Relaxed structures from a DFT study of the gas-phase ligand exchange Al(CH3)3 + Si2H6 → AlH(CH3)2 + CH3SiH2SiH3

They can include metastable forms and fragments. Learned potentials proposed many of the starting structures.

The products' complex (1 Al, 3 C, 15 H and 2 Si atoms, singlet), relaxed in ωB97X-D3(BJ):
21
pbc="F F F"
Al -0.249 1.234 -0.481
C -1.918 1.39 -1.49
H -2.766 1.682 -0.848
H -1.823 2.169 -2.267
H -2.191 0.455 -2.007
C 0.227 2.494 0.942
H -0.639 2.755 1.573
H 1.023 2.111 1.603
H 0.601 3.439 0.509
C 1.583 -1.053 1.665
H 2.22 -0.409 1.042
H 2.134 -1.983 1.879
H 1.386 -0.542 2.62
Si -0.009 -1.457 0.78
H -0.885 -2.294 1.645
H 0.943 0.366 -1.121
H -0.854 -0.198 0.68
Si 0.261 -2.378 -1.341
H -0.043 -3.837 -1.293
H 1.667 -2.207 -1.783
H -0.666 -1.738 -2.306
